Relaxed point defects in InGaAl2N4 (I-42m)

Each is one defect in a periodic cell, named by the atoms that it adds and removes. Nearby atoms may have rearranged, and its site needn't be the most stable one. Unless it was free, the lattice is the bulk crystal's, which may come from another functional.

Ga in place of one N atom (Al20Ga11In10N39, charge +3, atomic moments summing to 0.6 μB), loosely relaxed in r2SCAN:
80
Lattice="4.5638 0 9.0597 -9.1276 4.5638 0 -4.5638 -9.1276 0" pbc="T T T"
In -13.57 -4.483 0.01
N -10.281 -5.9 1.189
N -5.87 -5.726 1.225
N -7.945 -3.337 1.21
N -3.343 -3.305 1.232
N -10.487 -1.329 1.235
N -5.8 -1.231 1.238
N -1.15 -1.172 1.231
N -7.924 1.19 1.228
N -3.308 1.187 1.224
Ga -2.691 -7.221 1.969
Al -9.075 -2.282 2.233
Al -6.848 -0.014 2.242
Al -2.282 -0.023 2.246
Al -4.51 2.193 2.242
Al -9.127 2.26 2.233
Al -6.915 -4.512 2.251
Al -2.31 -4.465 2.251
Al -4.58 -2.27 2.252
Al -4.946 -6.636 2.504
Al -11.192 -4.999 2.459
N -10.291 -3.487 3.183
N -1.054 -3.516 3.24
N -8.109 -5.621 3.265
N -3.496 -5.618 3.262
N -5.642 -3.516 3.261
N -8.089 -1.071 3.252
N -3.503 -1.072 3.258
N 1.052 -1.126 3.309
N -5.628 1.046 3.265
N -1.133 1.049 3.335
In -6.848 -2.266 4.517
In -2.258 -2.271 4.495
Ga -9.134 -0.002 4.503
Ga -4.561 -0.019 4.512
Ga -0.006 -0.013 4.547
Ga -9.115 -4.603 4.574
Ga -4.6 -4.502 4.568
In -6.834 2.2 4.595
In -2.383 2.262 4.601
In -2.318 -6.831 4.683
N -5.624 -5.653 5.737
N -3.464 -3.5 5.739
N -3.513 -8.101 5.798
N -1.053 -5.608 5.766
N -8.08 -3.499 5.754
N 1.029 -3.52 5.772
N -5.63 -1.062 5.767
N -1.066 -1.074 5.771
N -3.548 1.031 5.81
N -5.635 3.497 5.782
Al -6.848 -4.604 6.741
Al -4.507 -2.272 6.719
Al -4.585 -6.869 6.791
Al -0.021 -6.845 6.765
Al -2.278 -4.552 6.79
Al -0.01 -2.285 6.794
Al -6.845 0.029 6.755
Al -2.285 -0.022 6.785
Al 2.285 -0.02 6.824
Al -4.579 2.275 6.82
N -5.696 -3.406 7.663
N -7.95 -1.17 7.731
N -1.195 -7.903 7.815
N -3.341 -5.804 7.763
N -1.225 -3.349 7.803
N -3.352 -1.239 7.801
N 1.221 -1.233 7.801
N -5.804 1.212 7.817
N -1.225 1.191 7.784
N -3.324 3.332 7.793
Ga -6.786 -2.283 8.653
Ga -2.302 -6.859 9.026
In -4.55 -4.596 9.017
Ga -2.276 -2.285 9.038
Ga 2.303 -2.239 9.049
In -4.566 -0.009 9.016
In -0.007 -0.019 9.046
Ga -2.293 2.222 9.012
In -0.002 -4.537 9.059

Ga in place of one N atom (Al20Ga11In10N39, charge +1, atomic moments summing to 0.6 μB), loosely relaxed in r2SCAN:
80
Lattice="4.5638 0 9.0597 -9.1276 4.5638 0 -4.5638 -9.1276 0" pbc="T T T"
Ga -2.26 -2.246 0.001
In -9.187 -0.069 0.02
N -10.281 -5.895 1.248
N -5.884 -5.706 1.249
N -7.955 -3.329 1.235
N -3.347 -3.321 1.235
N -5.794 -1.234 1.242
N -1.135 -1.16 1.214
N -7.928 1.171 1.229
N -3.306 1.194 1.23
N -10.548 -1.396 1.269
Ga -12.058 -2.915 1.538
Al -2.255 -0.004 2.242
Al -9.105 2.274 2.232
Al -6.918 -4.51 2.282
Al -2.353 -4.537 2.275
Al -9.14 -2.332 2.291
Al -4.58 -2.279 2.261
Al -6.853 -0.024 2.251
Al -4.501 2.206 2.268
Al -4.85 -6.618 2.501
Al -11.179 -4.84 2.492
N -1.061 -3.515 3.207
N -3.484 -1.071 3.247
N -8.065 -5.656 3.303
N -5.665 -3.48 3.29
N -8.102 -1.068 3.254
N 1.08 -1.135 3.32
N -5.616 1.028 3.269
N -1.12 1.062 3.333
N -3.561 -5.51 3.36
N -10.09 -3.557 3.39
In -2.331 -6.859 4.496
Ga -0.028 -4.557 4.496
In -6.875 -2.254 4.543
In -2.241 -2.278 4.483
Ga -4.541 -0.022 4.509
Ga 0.007 -0.008 4.528
Ga -9.062 -4.615 4.629
Ga -4.602 -4.477 4.597
In -6.808 2.225 4.574
In -2.337 2.252 4.61
N -1.106 -5.616 5.718
N 1.028 -3.487 5.745
N -3.498 -8.086 5.769
N -5.614 -5.652 5.764
N -8.044 -3.499 5.827
N -3.457 -3.459 5.752
N -1.066 -1.064 5.774
N -5.622 -1.042 5.766
N -3.53 1.022 5.815
N -5.611 3.47 5.826
Al -0.065 -6.824 6.725
Al -4.489 -2.245 6.726
Al -6.848 0.064 6.729
Al -4.554 -6.865 6.784
Al -6.821 -4.616 6.764
Al -2.29 -4.557 6.772
Al -0.013 -2.282 6.79
Al -2.277 -0.015 6.808
Al 2.278 -0.011 6.8
Al -4.562 2.25 6.843
N -5.649 -3.399 7.63
N -7.981 -1.109 7.633
N -1.242 -7.879 7.779
N -3.352 -5.782 7.784
N -1.229 -3.352 7.801
N -3.348 -1.219 7.826
N 1.222 -1.233 7.801
N -5.798 1.197 7.836
N -1.205 1.201 7.797
N -3.305 3.306 7.8
Ga -6.864 -2.307 8.51
Ga -2.3 -6.835 9.039
In -9.021 -4.459 8.985
In -4.578 -4.581 9.05
In -0.005 -4.563 9.058
Ga -2.285 -2.296 9.053
In 0.004 -0.018 9.059
Ga -2.279 2.227 9.051

Ga in place of one N atom (Al20Ga11In10N39, charge -1, atomic moments summing to 0.7 μB), loosely relaxed in r2SCAN:
80
Lattice="4.5638 0 9.0597 -9.1276 4.5638 0 -4.5638 -9.1276 0" pbc="T T T"
In -4.574 -4.634 0.01
In -9.17 -4.549 0.011
In -9.112 0.005 0.006
N -7.957 -3.3 1.24
N -3.381 -3.35 1.227
N -1.211 -1.253 1.232
N -10.368 -1.202 1.227
N -5.788 -1.229 1.239
N -7.875 1.216 1.241
N -3.293 1.168 1.232
N -10.209 -5.932 1.259
N -5.958 -5.668 1.258
Ga -3.241 -7.802 1.372
Al -2.328 -4.557 2.247
Al -9.097 2.274 2.244
Al -6.946 -4.49 2.298
Al -9.158 -2.279 2.266
Al -4.586 -2.296 2.26
Al -6.837 -0.011 2.26
Al -2.25 -0.026 2.251
Al -4.467 2.196 2.286
Al -4.827 -6.632 2.421
Al -11.167 -4.793 2.428
N -1.056 -3.513 3.229
N -8.061 -5.655 3.33
N -3.57 -5.487 3.35
N -5.68 -3.467 3.303
N 1.099 -1.16 3.338
N -3.493 -1.092 3.252
N -8.075 -1.049 3.27
N -5.59 1.018 3.281
N -10.047 -3.539 3.386
N -1.153 1.064 3.352
In -2.339 -6.871 4.418
Ga -0.031 -4.566 4.508
In -2.24 -2.289 4.488
Ga -4.529 -0.036 4.514
Ga 0.01 -0.007 4.498
Ga -9.066 -4.59 4.627
Ga -4.591 -4.475 4.593
In -6.884 -2.251 4.565
In -6.802 2.216 4.566
In -2.311 2.277 4.63
N -3.518 -8.067 5.741
N -1.109 -5.635 5.722
N -5.614 -5.611 5.797
N -8.044 -3.5 5.843
N -3.459 -3.453 5.773
N 1.036 -3.5 5.759
N -1.053 -1.07 5.769
N -5.612 -1.04 5.772
N -3.52 1.014 5.805
N -5.616 3.475 5.817
Al -6.847 0.044 6.744
Al -4.547 -6.843 6.781
Al -0.049 -6.835 6.755
Al -6.824 -4.565 6.816
Al -2.29 -4.569 6.776
Al -0.013 -2.296 6.788
Al -4.494 -2.239 6.751
Al -2.257 -0.01 6.793
Al 2.249 -0.001 6.761
Al -4.559 2.243 6.81
N -1.296 -7.885 7.735
N -5.67 -3.337 7.677
N -7.942 -1.139 7.656
N -3.364 -5.767 7.798
N -1.218 -3.368 7.807
N -3.316 -1.204 7.813
N 1.215 -1.236 7.789
N -5.793 1.209 7.812
N -1.195 1.209 7.791
N -3.307 3.279 7.762
Ga -6.778 -2.203 8.75
In -9.151 -4.566 8.943
Ga -2.302 -6.835 9.043
Ga -2.28 -2.3 9.049
Ga 2.266 -2.292 9.056
In 0.008 -0.013 9.052
Ga -2.25 2.275 9.057

Al in place of one N atom (Al21Ga10In10N39, charge +2), loosely relaxed in r2SCAN:
80
Lattice="4.5638 0 9.0597 -9.1276 4.5638 0 -4.5638 -9.1276 0" pbc="T T T"
N -10.362 -5.832 1.226
N -5.817 -5.79 1.241
N -7.909 -3.363 1.221
N -3.333 -3.296 1.217
N -5.802 -1.23 1.234
N -1.136 -1.142 1.188
N -7.943 1.18 1.22
N -3.344 1.212 1.223
N -10.456 -1.324 1.281
Al -2.471 -6.977 2.229
Al -4.579 -2.275 2.237
Al -6.843 -0.001 2.235
Al -2.298 -0.021 2.221
Al -4.555 2.241 2.24
Al -9.127 2.283 2.215
Al -6.872 -4.561 2.251
Al -2.282 -4.407 2.254
Al -9.001 -2.28 2.252
Al -4.843 -6.804 2.446
Al -11.358 -4.841 2.417
N -5.616 -3.531 3.25
N -1.038 -3.48 3.248
N -10.26 -3.43 3.229
N -3.505 -1.083 3.237
N -8.11 -5.614 3.257
N -3.427 -5.633 3.259
N -8.053 -1.056 3.27
N 1.023 -1.146 3.33
N -5.626 1.048 3.252
N -1.176 1.013 3.344
Ga -4.566 -4.527 4.542
In -6.824 -2.286 4.52
In -2.266 -2.26 4.504
Ga -9.121 0.014 4.503
Ga -4.559 -0.024 4.492
Ga -0.038 -0.03 4.539
Ga -9.123 -4.582 4.552
In -6.833 2.212 4.562
In -2.383 2.267 4.572
In -2.317 -6.843 4.804
N -5.613 -5.661 5.714
N -3.467 -3.5 5.741
N -3.558 -8.124 5.809
N -1.04 -5.576 5.783
N -8.074 -3.499 5.75
N 1.044 -3.513 5.77
N -5.619 -1.063 5.752
N -1.077 -1.082 5.793
N -3.544 1.018 5.783
N -5.64 3.496 5.764
Al -6.844 -4.617 6.733
Al -4.526 -2.276 6.734
Al -4.606 -6.868 6.8
Al -0.013 -6.841 6.771
Al -2.284 -4.537 6.807
Al -0.007 -2.297 6.796
Al -6.838 0.012 6.753
Al -2.299 -0.017 6.793
Al 2.268 -0.038 6.811
Al -4.579 2.257 6.792
N -5.697 -3.407 7.655
N -7.934 -1.165 7.717
N -3.326 3.283 7.74
N -1.252 -7.898 7.756
N -3.358 -5.793 7.773
N -1.215 -3.357 7.819
N -3.356 -1.243 7.808
N 1.215 -1.242 7.8
N -5.798 1.202 7.805
N -1.237 1.196 7.799
Ga -7.025 -2.524 8.672
Ga -2.304 -6.866 9.018
In -4.581 -4.578 9.03
In -8.962 -4.432 8.989
Ga -2.273 -2.291 9.038
Ga 2.322 -2.235 9.029
In -4.607 -0.051 9.026
In -0.008 -0.018 9.04
Ga -2.322 2.234 9.017
In 0.02 -4.57 9.057

Al in place of one N atom (Al21Ga10In10N39, charge +4), loosely relaxed in r2SCAN:
80
Lattice="4.5638 0 9.0597 -9.1276 4.5638 0 -4.5638 -9.1276 0" pbc="T T T"
In -13.584 -4.461 0.092
N -10.284 -5.894 1.187
N -5.895 -5.721 1.192
N -7.93 -3.343 1.207
N -3.355 -3.309 1.224
N -10.436 -1.301 1.219
N -5.804 -1.234 1.242
N -1.17 -1.191 1.239
N -7.921 1.196 1.239
N -3.316 1.185 1.224
Al -2.471 -7.031 2.08
Al -6.913 -4.522 2.246
Al -2.295 -4.432 2.221
Al -9.011 -2.269 2.227
Al -6.837 -0.007 2.248
Al -2.302 -0.039 2.243
Al -4.519 2.197 2.241
Al -9.135 2.256 2.24
Al -4.58 -2.27 2.251
Al -4.989 -6.68 2.414
Al -11.233 -4.978 2.409
N -3.45 -5.8 3.122
N -10.364 -3.44 3.13
N -8.118 -5.613 3.26
N -5.617 -3.548 3.253
N -1.063 -3.526 3.251
N -8.067 -1.072 3.267
N -3.513 -1.076 3.268
N 1.045 -1.116 3.301
N -1.121 1.035 3.308
N -5.625 1.051 3.27
In -6.826 -2.282 4.517
In -2.268 -2.274 4.501
Ga -9.128 -0.007 4.506
Ga -4.569 -0.016 4.52
Ga -0.014 -0.025 4.546
Ga -9.104 -4.608 4.577
Ga -4.62 -4.536 4.565
In -6.837 2.211 4.584
In -2.382 2.256 4.58
In -2.313 -6.856 4.774
N -5.636 -5.663 5.74
N -8.079 -3.495 5.749
N -3.476 -3.535 5.722
N -3.538 -8.121 5.82
N -1.04 -5.606 5.783
N 1.029 -3.52 5.769
N -5.628 -1.071 5.775
N -1.073 -1.074 5.768
N -3.552 1.044 5.812
N -5.639 3.51 5.774
Al -4.516 -2.291 6.719
Al -6.843 0.034 6.748
Al -4.607 -6.877 6.805
Al -0.012 -6.855 6.78
Al -6.863 -4.601 6.753
Al -2.282 -4.557 6.797
Al -0.014 -2.285 6.788
Al -2.292 -0.023 6.779
Al 2.285 -0.032 6.838
Al -4.581 2.296 6.823
N -5.731 -3.4 7.701
N -7.947 -1.173 7.742
N -1.183 -7.916 7.831
N -3.356 -5.807 7.759
N -1.23 -3.35 7.796
N -3.354 -1.253 7.79
N 1.214 -1.239 7.804
N -5.802 1.217 7.812
N -1.247 1.189 7.794
N -3.348 3.374 7.834
Ga -6.751 -2.213 8.674
Ga -2.321 -6.87 9.011
In -4.551 -4.597 9.024
Ga -2.271 -2.283 9.033
Ga 2.297 -2.243 9.044
In -4.529 0.019 8.994
In -0.015 -0.022 9.047
Ga -2.299 2.235 9.021
In -0.014 -4.537 9.05

Al in place of one N atom (Al21Ga10In10N39, charge -2), loosely relaxed in r2SCAN:
80
Lattice="4.5638 0 9.0597 -9.1276 4.5638 0 -4.5638 -9.1276 0" pbc="T T T"
In -4.422 -4.741 0.038
In -9.285 -4.439 0.035
Ga -6.824 -2.326 0.031
Ga -2.248 -2.265 0.027
In -4.557 -0.018 0.025
Ga -6.859 2.237 0.026
In -13.497 -4.326 0.077
In -9.231 -0.127 0.118
N -1.154 -1.188 1.214
N -3.313 1.195 1.245
N -10.289 -5.898 1.264
N -5.929 -5.708 1.254
N -7.942 -3.303 1.298
N -3.332 -3.32 1.278
N -5.787 -1.229 1.277
N -7.92 1.17 1.275
Al -11.594 -2.411 1.397
N -10.262 -1.123 1.711
Al -2.235 -0.011 2.224
Al -9.094 2.318 2.248
Al -4.709 -6.726 2.289
Al -11.265 -4.638 2.31
Al -6.905 -4.526 2.299
Al -4.578 -2.29 2.284
Al -6.836 -0.013 2.302
Al -4.51 2.235 2.265
Al -2.294 -4.43 2.416
Al -9.033 -2.282 2.458
N -8.061 -5.669 3.315
N -5.659 -3.482 3.326
N -1.02 -3.383 3.333
N -3.481 -1.054 3.253
N 1.101 -1.051 3.282
N -5.595 1.054 3.283
N -1.072 1.053 3.288
N -3.567 -5.519 3.354
N -10.082 -3.555 3.434
N -7.977 -1.038 3.411
In -2.36 -6.871 4.471
In -2.245 -2.208 4.548
Ga -4.533 -0.002 4.509
Ga 0.012 0.002 4.529
In -2.297 2.214 4.549
In -6.823 2.29 4.511
Ga -9.102 -4.662 4.619
Ga -4.592 -4.509 4.618
Ga -0.011 -4.53 4.556
In -6.832 -2.296 4.661
N -5.628 -5.711 5.746
N -1.174 -5.609 5.694
N 1.057 -3.413 5.748
N -3.512 -8.087 5.791
N -8.083 -3.567 5.814
N -3.433 -3.448 5.764
N -5.57 -1.014 5.776
N -1.052 -1.033 5.832
N -3.511 1.022 5.814
N -5.632 3.435 5.848
Al -0.155 -6.874 6.66
Al -6.871 -4.705 6.743
Al -4.484 -2.243 6.736
Al -6.843 0.073 6.7
Al -4.563 -6.856 6.814
Al -2.296 -4.553 6.813
Al -0.001 -2.289 6.833
Al 2.268 -0.023 6.82
Al -2.285 -0.002 6.851
Al -4.57 2.225 6.867
N -5.673 -3.457 7.426
N -8.054 -1.123 7.361
N -1.311 -7.881 7.762
N -3.417 -5.725 7.827
N 1.222 -1.241 7.837
N -1.206 1.199 7.834
N -3.335 3.257 7.813
N -1.18 -3.391 7.859
N -3.346 -1.229 7.868
N -5.8 1.154 7.862
Ga -7.081 -2.482 8.255
Ga -2.33 -6.809 9.032

Al in place of one N atom (Al21Ga10In10N39, charge -4), loosely relaxed in r2SCAN:
80
Lattice="4.5638 0 9.0597 -9.1276 4.5638 0 -4.5638 -9.1276 0" pbc="T T T"
In -4.406 -4.783 0.039
In -9.309 -4.446 0.04
Ga -6.8 -2.329 0.013
Ga -2.265 -2.258 0.024
In -9.407 -0.297 0.014
In -4.576 -0.011 0.016
Ga -6.91 2.218 0.023
In -4.35 -8.861 0.163
N -1.208 -1.234 1.244
N -7.99 1.102 1.224
N -3.317 1.186 1.24
N -10.304 -5.928 1.255
N -5.931 -5.714 1.259
N -7.939 -3.303 1.288
N -3.351 -3.339 1.28
N -5.781 -1.235 1.279
Al -11.631 -2.472 1.383
N -10.334 -1.194 1.931
Al -2.238 -0.025 2.22
Al -9.128 2.275 2.222
Al -4.703 -6.741 2.3
Al -11.284 -4.659 2.304
Al -6.903 -4.527 2.295
Al -4.584 -2.297 2.289
Al -6.868 -0.024 2.274
Al -4.513 2.229 2.254
Al -2.341 -4.454 2.458
Al -9.04 -2.313 2.487
N -8.049 -5.688 3.304
N -5.685 -3.468 3.334
N -1.045 -3.389 3.348
N -3.492 -1.057 3.254
N 1.089 -1.091 3.26
N -1.091 1.041 3.295
N -5.612 1.054 3.261
N -3.655 -5.488 3.395
N -10.058 -3.622 3.436
N -7.969 -1.048 3.413
In -2.356 -6.872 4.382
Ga -0.024 -4.546 4.545
Ga -4.535 0.014 4.495
Ga 0.032 -0.002 4.505
In -6.826 2.286 4.51
Ga -9.078 -4.675 4.622
In -2.25 -2.198 4.557
In -2.283 2.222 4.556
Ga -4.618 -4.479 4.658
In -6.831 -2.278 4.681
N -1.179 -5.636 5.68
N 1.059 -3.422 5.741
N -3.5 -8.075 5.775
N -5.644 -5.701 5.766
N -8.078 -3.569 5.814
N -3.431 -3.428 5.786
N -5.552 -0.999 5.75
N -1.025 -1.024 5.811
N -3.509 1.041 5.812
N -5.633 3.451 5.828
Al -0.129 -6.881 6.672
Al -6.814 0.087 6.729
Al -4.553 -6.843 6.805
Al -6.877 -4.672 6.772
Al -2.286 -4.562 6.804
Al 0.003 -2.292 6.824
Al -4.473 -2.2 6.788
Al -2.254 0.012 6.834
Al 2.275 -0.011 6.813
Al -4.569 2.268 6.869
N -8.057 -1.119 7.346
N -5.648 -3.485 7.413
N -1.281 -7.886 7.766
N -3.405 -5.73 7.829
N -3.22 -1.229 7.83
N 1.202 -1.219 7.827
N -1.204 1.226 7.824
N -5.817 1.273 7.818
N -3.342 3.303 7.824
N -1.156 -3.416 7.854
Ga -6.668 -2.087 8.274
Ga -2.315 -6.82 9.033

Al in place of one N atom (Al21Ga10In10N39, charge +3, atomic moments summing to 0.5 μB), loosely relaxed in r2SCAN:
80
Lattice="4.5638 0 9.0597 -9.1276 4.5638 0 -4.5638 -9.1276 0" pbc="T T T"
In -13.535 -4.436 0.041
N -10.311 -5.88 1.193
N -5.858 -5.75 1.222
N -7.928 -3.352 1.209
N -3.343 -3.298 1.222
N -10.465 -1.318 1.242
N -5.805 -1.231 1.236
N -1.15 -1.163 1.219
N -7.936 1.187 1.226
N -3.326 1.196 1.226
Al -2.507 -7.002 2.155
Al -6.897 -4.537 2.248
Al -2.29 -4.416 2.24
Al -9.024 -2.276 2.229
Al -4.582 -2.27 2.243
Al -6.844 -0.005 2.238
Al -2.298 -0.028 2.239
Al -4.534 2.213 2.24
Al -9.131 2.269 2.227
Al -4.922 -6.741 2.437
Al -11.279 -4.941 2.403
N -3.445 -5.691 3.211
N -5.62 -3.535 3.248
N -10.337 -3.443 3.162
N -8.122 -5.609 3.257
N -1.048 -3.502 3.25
N -8.07 -1.069 3.259
N -3.511 -1.078 3.254
N 1.036 -1.127 3.313
N -5.63 1.049 3.262
N -1.16 1.028 3.344
Ga -4.585 -4.535 4.543
In -6.827 -2.281 4.513
In -2.266 -2.263 4.503
Ga -9.122 0.002 4.503
Ga -4.564 -0.016 4.508
Ga -0.024 -0.023 4.547
Ga -9.128 -4.595 4.561
In -6.836 2.211 4.58
In -2.39 2.269 4.581
In -2.316 -6.84 4.785
N -5.62 -5.662 5.723
N -8.081 -3.498 5.74
N -3.467 -3.517 5.726
N -3.537 -8.121 5.818
N -1.037 -5.594 5.78
N 1.038 -3.52 5.772
N -5.626 -1.066 5.759
N -1.073 -1.078 5.782
N -3.55 1.036 5.803
N -5.641 3.503 5.774
Al -6.85 -4.609 6.732
Al -4.519 -2.282 6.718
Al -4.604 -6.873 6.8
Al -2.279 -4.546 6.797
Al -9.134 -2.282 6.772
Al -0.007 -2.29 6.794
Al -6.839 0.017 6.757
Al -2.296 -0.02 6.787
Al 2.285 -0.031 6.836
Al -4.578 2.281 6.816
N -5.704 -3.408 7.659
N -7.932 -1.183 7.736
N -1.197 -7.906 7.809
N -3.348 -5.805 7.76
N -1.221 -3.354 7.807
N -3.356 -1.25 7.797
N 1.216 -1.237 7.805
N -5.801 1.211 7.809
N -1.24 1.192 7.792
N -3.334 3.34 7.791
Ga -6.872 -2.388 8.701
Ga -2.308 -6.866 9.02
In -4.562 -4.594 9.015
Ga -2.272 -2.287 9.033
Ga 2.312 -2.235 9.038
In -4.574 -0.02 9.007
In -0.012 -0.018 9.044
Ga -2.312 2.226 9.011
In 0.007 -4.554 9.052

Al in place of one N atom (Al21Ga10In10N39, charge +1, atomic moments summing to 0.4 μB), loosely relaxed in r2SCAN:
80
Lattice="4.5638 0 9.0597 -9.1276 4.5638 0 -4.5638 -9.1276 0" pbc="T T T"
In -4.55 -4.586 0
In -13.494 -4.354 0.017
N -10.306 -5.91 1.224
N -5.899 -5.728 1.227
N -7.938 -3.335 1.227
N -3.334 -3.306 1.222
N -5.8 -1.234 1.238
N -1.125 -1.147 1.199
N -7.94 1.162 1.22
N -3.327 1.191 1.226
N -10.477 -1.334 1.287
Al -2.543 -7.086 2.106
Al -4.577 -2.282 2.242
Al -6.84 -0.008 2.244
Al -2.284 -0.028 2.229
Al -9.118 2.27 2.219
Al -6.909 -4.533 2.26
Al -2.299 -4.451 2.259
Al -9.042 -2.279 2.277
Al -4.528 2.215 2.253
Al -4.877 -6.795 2.353
Al -11.324 -4.856 2.356
N -3.454 -5.653 3.247
N -1.043 -3.499 3.24
N -3.501 -1.087 3.243
N -8.113 -5.616 3.274
N -5.629 -3.522 3.257
N -10.233 -3.438 3.278
N 1.048 -1.16 3.32
N -8.054 -1.057 3.277
N -5.616 1.033 3.265
N -1.179 1.03 3.34
Ga -4.565 -4.544 4.531
In -6.829 -2.285 4.536
In -2.255 -2.27 4.498
Ga -9.121 0.014 4.509
Ga -4.546 -0.021 4.504
Ga -0.016 -0.018 4.512
Ga -9.132 -4.566 4.561
In -6.815 2.227 4.562
In -2.371 2.275 4.575
In -2.315 -6.841 4.741
N -5.617 -5.656 5.727
N -3.466 -3.5 5.729
N -3.547 -8.116 5.803
N -1.053 -5.581 5.776
N -8.067 -3.5 5.77
N 1.049 -3.498 5.761
N -5.613 -1.054 5.756
N -1.068 -1.074 5.778
N -3.54 1.032 5.799
N -5.631 3.498 5.787
Al -4.516 -2.275 6.725
Al -6.836 0.03 6.749
Al -4.601 -6.866 6.795
Al -0.021 -6.839 6.77
Al -6.843 -4.611 6.751
Al -2.29 -4.541 6.8
Al -0.004 -2.292 6.793
Al -2.292 -0.018 6.788
Al 2.275 -0.025 6.82
Al -4.568 2.277 6.821
N -5.68 -3.399 7.641
N -7.935 -1.143 7.687
N -1.254 -7.886 7.768
N -3.374 -5.781 7.772
N -1.217 -3.354 7.814
N -3.351 -1.24 7.805
N 1.218 -1.24 7.806
N -5.791 1.204 7.814
N -1.231 1.189 7.793
N -3.325 3.31 7.786
Ga -7.014 -2.5 8.645
Ga -2.322 -6.853 9.014
In -4.607 -4.574 9.048
Ga -2.277 -2.296 9.041
Ga 2.327 -2.236 9.041
In -4.618 -0.067 9.037
In -0.007 -0.018 9.045
Ga -2.312 2.223 9.023

Al in place of one N atom (Al21Ga10In10N39, charge -1, atomic moments summing to 0.6 μB), loosely relaxed in r2SCAN:
80
Lattice="4.5638 0 9.0597 -9.1276 4.5638 0 -4.5638 -9.1276 0" pbc="T T T"
In -4.479 -4.689 0.032
In -9.23 -4.497 0.028
Ga -6.831 -2.312 0.025
Ga -2.246 -2.258 0.027
In -4.554 -0.015 0.028
Ga -6.847 2.232 0.024
In -13.493 -4.36 0.093
In -9.212 -0.105 0.086
N -1.145 -1.182 1.229
N -10.27 -5.912 1.265
N -5.946 -5.687 1.26
N -7.954 -3.301 1.281
N -3.337 -3.324 1.266
N -5.787 -1.229 1.274
N -7.92 1.169 1.267
N -3.304 1.193 1.253
Al -11.734 -2.529 1.419
N -10.351 -1.209 1.553
Al -2.237 -0.011 2.241
Al -4.765 -6.689 2.332
Al -11.261 -4.706 2.338
Al -6.921 -4.508 2.304
Al -4.575 -2.287 2.282
Al -6.837 -0.014 2.295
Al -4.5 2.225 2.279
Al -9.094 2.299 2.254
Al -2.309 -4.469 2.368
Al -9.074 -2.288 2.404
N -8.066 -5.654 3.325
N -5.658 -3.48 3.32
N -1.032 -3.436 3.296
N -3.477 -1.063 3.259
N 1.094 -1.083 3.304
N -5.596 1.044 3.289
N -1.085 1.062 3.309
N -3.561 -5.528 3.353
N -10.102 -3.548 3.413
N -8.023 -1.045 3.366
In -2.355 -6.866 4.492
Ga -0.011 -4.531 4.548
In -2.234 -2.232 4.53
Ga -4.526 -0.006 4.517
Ga 0.016 0.002 4.534
In -6.804 2.286 4.534
Ga -9.095 -4.628 4.625
Ga -4.584 -4.501 4.609
In -6.838 -2.273 4.621
In -2.306 2.233 4.57
N -1.154 -5.606 5.705
N 1.054 -3.42 5.746
N -3.498 -8.088 5.8
N -5.613 -5.69 5.756
N -8.06 -3.532 5.833
N -3.435 -3.45 5.761
N -5.582 -1.018 5.779
N -1.051 -1.039 5.818
N -3.511 1.031 5.823
N -5.615 3.46 5.851
Al -0.136 -6.847 6.681
Al -4.474 -2.237 6.733
Al -6.834 0.09 6.705
Al -4.556 -6.86 6.812
Al -6.842 -4.684 6.751
Al -2.293 -4.549 6.807
Al 0.001 -2.281 6.827
Al -2.276 -0.001 6.84
Al 2.286 -0.016 6.834
Al -4.557 2.247 6.869
N -8.033 -1.09 7.429
N -5.648 -3.431 7.502
N -1.261 -7.881 7.798
N -3.391 -5.745 7.816
N -1.193 -3.374 7.847
N 1.229 -1.234 7.837
N -1.201 1.2 7.828
N -3.317 3.287 7.827
N -3.339 -1.22 7.856
N -5.792 1.179 7.856
Ga -7.084 -2.477 8.248
Ga -2.319 -6.816 9.044

Al in place of one N atom (Al21Ga10In10N39, charge -3, atomic moments summing to 0.6 μB), loosely relaxed in r2SCAN:
80
Lattice="4.5638 0 9.0597 -9.1276 4.5638 0 -4.5638 -9.1276 0" pbc="T T T"
In -4.424 -4.744 0.029
In -9.288 -4.459 0.031
Ga -6.815 -2.325 0.022
Ga -2.251 -2.254 0.026
In -4.566 -0.014 0.021
Ga -6.894 2.217 0.025
In -13.458 -4.291 0.11
In -9.375 -0.263 0.064
N -1.169 -1.197 1.221
N -7.976 1.116 1.236
N -3.311 1.192 1.241
N -10.297 -5.922 1.258
N -5.926 -5.704 1.256
N -7.947 -3.305 1.292
N -3.339 -3.329 1.279
N -5.783 -1.233 1.277
Al -11.634 -2.471 1.38
N -10.328 -1.186 1.867
Al -2.23 -0.014 2.219
Al -9.113 2.292 2.227
Al -4.705 -6.709 2.313
Al -11.266 -4.662 2.317
Al -6.906 -4.524 2.3
Al -4.581 -2.292 2.287
Al -6.86 -0.022 2.281
Al -4.51 2.228 2.26
Al -2.331 -4.447 2.451
Al -9.044 -2.31 2.483
N -8.052 -5.683 3.31
N -5.676 -3.471 3.331
N -1.036 -3.385 3.335
N -3.483 -1.052 3.251
N 1.094 -1.078 3.269
N -5.608 1.05 3.267
N -1.077 1.052 3.288
N -3.628 -5.49 3.393
N -10.068 -3.608 3.44
N -7.976 -1.047 3.408
In -2.357 -6.871 4.411
Ga -0.022 -4.54 4.542
Ga -4.535 0.007 4.501
Ga 0.026 0 4.515
In -6.822 2.288 4.511
Ga -9.084 -4.674 4.627
In -2.244 -2.2 4.55
In -2.289 2.214 4.555
Ga -4.615 -4.486 4.651
In -6.833 -2.283 4.67
N -1.177 -5.627 5.681
N 1.054 -3.416 5.738
N -3.5 -8.081 5.781
N -5.639 -5.709 5.76
N -8.077 -3.567 5.816
N -3.429 -3.433 5.774
N -5.563 -1.005 5.765
N -1.039 -1.023 5.82
N -3.512 1.033 5.816
N -5.63 3.44 5.843
Al -0.136 -6.877 6.666
Al -6.831 0.089 6.712
Al -4.557 -6.852 6.808
Al -6.874 -4.686 6.762
Al -2.289 -4.56 6.801
Al 0.001 -2.286 6.825
Al -4.472 -2.22 6.764
Al -2.272 0.006 6.846
Al 2.278 -0.015 6.819
Al -4.569 2.247 6.876
N -8.068 -1.106 7.348
N -5.646 -3.487 7.411
N -1.281 -7.884 7.772
N -3.403 -5.734 7.825
N 1.213 -1.227 7.831
N -5.812 1.22 7.84
N -1.205 1.213 7.83
N -3.339 3.288 7.825
N -1.171 -3.399 7.851
N -3.28 -1.228 7.85
Ga -6.799 -2.209 8.248
Ga -2.314 -6.815 9.035
